Relaxed surfaces of MgNbN2 (P63/mmc)

Miller indices refer to the conventional cell with roughly a = 3.0 Å, c = 10.5 Å. A slab's termination, or an adsorbate's site, needn't be the most stable one. Unless it was free, the lattice is the bulk crystal's, which may come from another functional.

A (10-10) slab (8 Mg, 16 N and 8 Nb atoms), relaxed in r2SCAN:
32
Lattice="3.0195 0 0 0 10.5142 0 0 0 26.1114" pbc="T T F"
Nb 1.51 2.629 7.706
N 0 1.31 8.221
N 0 3.947 8.221
Mg 1.51 5.268 9.207
Mg 1.51 10.503 9.207
N 0 6.556 10.006
N 0 9.215 10.006
Nb 0 2.629 10.14
Nb 1.51 7.886 10.667
N 1.51 1.328 10.931
N 1.51 3.929 10.931
Mg 0 5.276 11.768
Mg 0 10.496 11.768
N 1.51 6.617 12.546
N 1.51 9.154 12.546
Nb 1.51 2.629 12.684
Nb 0 7.886 13.427
N 0 1.36 13.565
N 0 3.897 13.565
Mg 1.51 0.019 14.343
Mg 1.51 5.239 14.343
N 0 6.585 15.181
N 0 9.186 15.181
Nb 0 2.629 15.445
Nb 1.51 7.886 15.972
N 1.51 1.299 16.105
N 1.51 3.958 16.105
Mg 0 0.01 16.904
Mg 0 5.247 16.904
N 1.51 6.567 17.89
N 1.51 9.204 17.89
Nb 0 7.886 18.406

A (10-13) slab (20 Mg, 40 N and 20 Nb atoms), relaxed in r2SCAN:
80
Lattice="6.0389 0 0 1.5097 13.1183 0 0 0 25.2592" pbc="T T F"
Mg 6.041 4.006 7.595
N 3.021 1.651 7.978
N 6.039 1.943 8.084
N 3.02 8.269 8.156
N 6.04 8.394 8.317
Mg 1.5 10.114 8.411
Mg 4.539 10.1 8.421
Nb 1.47 6.983 8.458
Nb 4.57 6.981 8.457
N 2.99 11.66 8.461
N 6.071 11.677 8.453
Nb 3.02 0.045 8.742
Nb 6.038 0.137 8.703
N 1.464 4.89 8.783
N 4.577 4.893 8.78
Mg 1.568 2.605 9.4
Mg 4.471 2.606 9.397
N 1.494 0.492 10.179
N 4.544 0.494 10.184
Nb 3.019 5.234 10.297
Nb 6.04 5.241 10.365
N 1.51 6.907 10.421
N 4.53 6.911 10.42
Mg 3.022 8.482 10.626
Mg 6.036 8.502 10.627
N 1.516 10 10.607
N 4.522 10.041 10.586
Nb 2.984 11.528 10.783
Nb 6.075 11.528 10.788
N 3.023 3.18 10.891
N 6.035 3.201 10.924
Mg 3.022 1.102 11.619
Mg 6.037 1.122 11.611
N 1.511 12.086 12.201
N 4.528 12.095 12.164
Nb 1.517 3.742 12.386
Nb 4.523 3.739 12.383
N 3.025 5.285 12.476
N 6.034 5.296 12.509
Mg 1.51 6.863 12.63
Mg 4.529 6.863 12.629
N 3.024 8.43 12.75
N 6.034 8.441 12.784
Nb 1.503 9.985 12.872
Nb 4.536 9.987 12.876
N 1.509 1.64 13.058
N 4.531 1.632 13.094
Mg 3.022 12.604 13.647
Mg 6.037 12.624 13.639
N 3.024 10.525 14.335
N 6.036 10.546 14.367
Nb 2.984 2.198 14.471
Nb 6.076 2.199 14.475
Mg 3.023 5.225 14.632
Mg 6.037 5.244 14.633
N 1.504 3.727 14.652
N 4.537 3.685 14.673
N 1.51 6.819 14.837
N 4.529 6.815 14.839
Nb 3.019 8.486 14.893
Nb 6.04 8.492 14.962
N 0.015 0.116 15.079
N 3.005 0.114 15.075
Mg 1.452 11.121 15.858
Mg 4.588 11.121 15.861
Nb 4.529 0.564 16.517
N 1.556 8.836 16.476
N 4.482 8.834 16.479
Nb 1.511 0.471 16.556
N 2.988 2.049 16.806
N 6.069 2.066 16.797
Mg 1.52 3.613 16.848
Mg 4.52 3.627 16.838
Nb 1.55 6.744 16.801
Nb 4.489 6.746 16.802
N 3.018 5.332 16.942
N 6.038 5.456 17.103
N 3.02 11.783 17.175
N 6.038 12.075 17.281
Mg 3.018 9.721 17.664

A (10-14) slab (12 Mg, 24 N and 12 Nb atoms, net moment 2 μB), relaxed in r2SCAN:
48
Lattice="3.0195 0 0 0 14.8308 0 0 0 25.285" pbc="T T F"
Nb 0 4.386 7.644
N 1.51 5.768 7.576
N 0 2.371 7.687
Mg 0 7.585 7.983
Mg 0 14.808 8.147
N 1.51 9.173 8.22
N 0 12.541 8.29
Nb 0 10.695 8.695
Nb 1.51 2.467 9.255
N 1.51 0.307 9.495
N 0 4.116 9.591
Mg 1.51 5.662 9.936
Mg 1.51 12.994 9.863
N 0 7.195 10.116
N 1.51 10.851 10.203
Nb 1.51 8.706 10.469
Nb 0 0.665 11.082
N 1.51 2.185 11.387
N 0 13.348 11.421
Mg 0 3.758 11.733
Mg 0 11.197 11.762
N 1.51 5.337 12.043
N 0 9.014 11.986
Nb 0 6.871 12.336
Nb 1.51 13.641 12.961
N 0 0.358 13.235
N 1.51 11.491 13.299
Mg 1.51 1.92 13.539
Mg 1.51 9.332 13.528
N 0 3.513 13.895
N 1.51 7.174 13.863
Nb 1.51 5.014 14.202
Nb 0 11.827 14.797
N 0 9.668 15.084
N 1.51 13.325 15.181
Mg 0 0.025 15.338
Mg 0 7.525 15.433
N 1.51 1.573 15.694
N 0 5.374 15.785
Nb 0 3.21 16.031
Nb 1.51 9.822 16.588
N 1.51 7.976 16.991
Mg 1.51 5.681 17.141
N 0 11.343 17.069
Mg 1.51 12.911 17.293
Nb 1.51 1.299 17.647
N 1.51 3.33 17.591
N 0 14.775 17.726

A (10-11) slab (20 Mg, 40 N and 20 Nb atoms), relaxed in r2SCAN:
80
Lattice="6.0389 0 0 1.5097 10.8345 0 0 0 27.4682" pbc="T T F"
Mg 6.04 5.28 7.662
Nb 1.523 2.165 7.816
Nb 4.506 2.221 7.823
N 3.019 0.79 8.035
N 6.036 0.822 8.049
N 6.04 3.409 8.595
N 1.487 6.188 8.628
N 4.553 6.188 8.63
N 3.017 3.316 8.658
Mg 3.018 10.122 8.739
Mg 6.043 10.219 8.707
N 1.479 8.755 9.209
N 4.561 8.753 9.212
Nb 3.02 7.041 9.427
Nb 6.039 7.513 9.629
Mg 1.529 4.477 9.924
Mg 4.513 4.484 9.934
Nb 3.018 1.673 10.226
Nb 6.037 1.682 10.228
N 1.508 0.223 10.699
N 4.53 0.237 10.701
N 3.019 5.567 11.027
N 6.04 5.591 11.072
Mg 1.536 9.566 11.242
Mg 4.503 9.566 11.243
N 1.507 2.768 11.293
N 4.53 2.774 11.293
N 3.019 8.023 11.684
N 6.039 8.069 11.678
Nb 1.514 6.587 12.251
Nb 4.525 6.589 12.254
Mg 3.019 3.823 12.474
Mg 6.039 3.844 12.465
Nb 1.507 1.084 12.693
Nb 4.531 1.084 12.689
N 1.514 10.434 13.259
N 4.524 10.434 13.259
N 1.515 4.921 13.582
N 4.524 4.923 13.583
Mg 3.019 8.929 13.73
Mg 6.039 8.951 13.737
N 3.024 2.122 13.885
N 6.033 2.124 13.886
N 1.505 7.445 14.208
N 4.534 7.446 14.208
Nb 3.017 5.961 14.778
Nb 6.041 5.961 14.775
Mg 1.509 3.201 15.003
Mg 4.529 3.222 14.994
Nb 3.023 0.456 15.214
Nb 6.034 0.458 15.217
N 3.018 9.811 15.789
N 6.038 9.857 15.782
N 3.017 4.271 16.175
N 6.041 4.278 16.175
Mg 1.483 8.314 16.225
Mg 4.555 8.314 16.224
N 1.508 1.454 16.397
N 4.529 1.478 16.442
N 3.018 6.809 16.766
N 6.04 6.822 16.768
Nb 1.511 5.364 17.24
Nb 4.529 5.373 17.242
Mg 3.034 2.561 17.535
Mg 6.019 2.568 17.544
Nb 3.019 10.368 17.839
Nb 4.528 0.005 18.041
N 1.539 9.125 18.259
N 4.497 9.127 18.255
Mg 6.039 7.758 18.728
N 2.994 0.858 18.839
N 6.061 0.857 18.84
N 4.53 3.73 18.81
Mg 3.014 7.662 18.76
N 1.508 3.636 18.873
N 1.512 6.224 19.418
N 4.528 6.256 19.433
Nb 3.042 4.825 19.645
Nb 6.025 4.882 19.652
Mg 1.507 1.766 19.806

A (10-12) slab (30 Mg, 60 N and 30 Nb atoms), relaxed in r2SCAN:
120
Lattice="9.0584 0 0 0 11.743 0 0 0 26.8957" pbc="T T F"
N 0.132 2.461 7.568
N 4.479 5.476 8.01
N 7.623 5.516 8.035
Nb 0.013 0.865 8.452
N 1.529 10.979 8.491
N 4.519 10.97 8.483
N 7.516 10.992 8.475
Nb 3.031 0.616 8.56
Nb 6.053 0.588 8.563
Mg 7.724 3.598 8.74
N 1.523 7.63 8.663
Mg 3.018 9.442 8.772
Mg 6.036 9.378 8.845
Mg 9.032 9.524 8.774
Mg 1.416 3.471 8.881
Mg 4.482 3.658 8.905
Nb 6.044 6.166 8.887
N 4.506 7.932 9.007
N 7.584 7.963 9.017
Nb 3.169 6.571 9.125
Nb 8.912 6.609 9.136
N 4.518 1.63 9.584
N 7.501 1.596 9.69
N 1.558 1.545 9.758
N 2.919 4.379 10.032
N 6.063 4.322 10.081
N 0.043 4.38 10.111
Nb 1.522 11.347 10.782
Nb 4.531 11.329 10.82
Nb 7.53 11.345 10.794
N 0.022 9.824 10.91
N 3.01 9.808 10.928
N 6.032 9.818 10.949
Mg 3.003 2.39 11.144
Mg 6.055 2.395 11.107
Mg 9.051 2.382 11.171
N 6.043 6.641 11.182
N 0.002 6.705 11.202
N 3.02 6.695 11.187
Mg 1.511 8.282 11.212
Mg 4.558 8.257 11.164
Mg 7.523 8.272 11.165
Nb 1.506 5.098 11.469
Nb 4.552 5.1 11.511
Nb 7.524 5.101 11.501
N 0.005 0.414 12.071
N 3.027 0.402 12.086
N 6.026 0.416 12.083
N 4.526 3.176 12.418
N 1.503 3.176 12.452
N 7.553 3.176 12.45
Nb 3.034 10.187 13.132
Nb 6.054 10.195 13.113
Nb 9.032 10.19 13.105
N 1.509 8.637 13.301
N 4.527 8.629 13.309
N 7.549 8.631 13.296
Mg 1.509 1.206 13.449
Mg 4.529 1.212 13.447
Mg 7.548 1.218 13.445
Mg -0.001 7.084 13.447
Mg 6.041 7.089 13.443
Mg 3.016 7.078 13.451
N 1.508 5.536 13.598
N 4.53 5.538 13.585
N 7.548 5.53 13.593
Nb 0.025 3.977 13.789
Nb 3.003 3.972 13.781
Nb 6.023 3.98 13.762
N 1.504 10.991 14.444
N 7.554 10.991 14.442
N 4.531 10.991 14.476
N 3.031 2.007 14.811
N 6.03 2.022 14.808
N 9.052 2.01 14.823
Nb 1.533 9.066 15.393
Nb 4.505 9.067 15.383
Nb 7.551 9.069 15.425
Mg 0.006 0.042 15.723
Mg 1.534 5.895 15.728
Mg 4.499 5.91 15.73
Mg 7.546 5.885 15.682
N 3.014 7.526 15.712
N 6.037 7.472 15.707
N 9.055 7.462 15.692
Mg 3.003 0.029 15.787
Mg 6.054 0.034 15.751
N 3.025 4.349 15.945
N 9.035 4.343 15.984
N 6.047 4.359 15.966
Nb 1.527 2.822 16.1
Nb 4.526 2.838 16.074
Nb 7.535 2.82 16.112
N 2.994 9.845 16.813
N 9.014 9.787 16.783
N 6.138 9.788 16.862
N 7.5 0.879 17.136
N 1.556 0.828 17.204
N 4.539 0.794 17.311
Nb 0.145 7.558 17.758
Nb 5.888 7.596 17.769
N 1.473 6.204 17.877
N 4.551 6.235 17.887
Mg 3.021 4.789 18.049
Nb 3.013 8.001 18.007
Mg 4.575 10.509 17.989
Mg 7.641 10.695 18.013
Mg 0.025 4.643 18.12
Mg 6.039 4.725 18.122
N 7.534 6.537 18.231
Mg 1.333 10.569 18.155
Nb 3.004 1.836 18.331
Nb 6.027 1.808 18.334
Nb 9.044 1.559 18.442
N 1.541 3.175 18.419
N 4.539 3.197 18.411
N 7.528 3.187 18.403
N 1.434 8.651 18.859
N 4.579 8.691 18.884
N 8.925 11.706 19.326
